Relaxed surfaces of S3Cl4Cu7 (I-4m2)

Miller indices refer to the conventional cell with roughly a = 3.6 Å, c = 39.5 Å. A slab's termination, or an adsorbate's site, needn't be the most stable one. Unless it was free, the lattice is the bulk crystal's, which may come from another functional.

A (001) slab (8 Cl, 14 Cu and 6 S atoms), relaxed in r2SCAN:
28
Lattice="5.1368 0 0 0 5.1368 0 0 0 33.947" pbc="T T F"
Cl 5.058 2.647 8.483
Cl 2.647 5.058 8.483
Cu 1.284 1.284 9.687
Cu 3.853 1.284 10.012
Cu 1.284 3.853 10.012
S 0.008 0.008 11.314
S 2.561 2.561 11.314
Cu 1.284 1.284 12.601
Cu 3.853 3.853 12.565
Cl 5.128 2.577 14.142
Cl 2.578 5.129 14.142
Cu 3.853 1.284 15.746
Cu 1.284 3.853 15.741
S 0.002 0 16.973
S 2.566 2.568 16.973
Cu 1.284 1.284 18.206
Cu 3.853 3.853 18.201
Cl 2.578 0.008 19.805
Cl 5.128 2.56 19.805
Cu 1.284 3.853 21.346
Cu 3.853 1.284 21.382
S 2.561 2.576 22.633
S 0.008 5.129 22.633
Cu 1.284 1.284 23.935
Cu 3.853 3.853 23.935
Cu 1.284 3.853 24.26
Cl 2.647 0.079 25.464
Cl 5.058 2.489 25.464

A (001) slab (4 Cl, 7 Cu and 3 S atoms), relaxed in r2SCAN with the first 7 atoms held:
14
Lattice="3.6323 0 0 0 3.6323 0 0 0 32.3174" pbc="T T F"
Cu 1.816 0 11.524
S 0 0 12.745
Cu 0 1.816 13.979
Cl 1.816 1.816 15.565
Cu 1.816 0 17.153
S 0 0 18.386
Cu 0 1.816 19.618
Cl 0 0 7.173
Cu 0 1.816 8.383
Cl 1.816 1.816 9.969
Cl 1.816 1.816 21.235
Cu 1.816 0 22.782
S 0 0 24.051
Cu 0 1.816 25.046
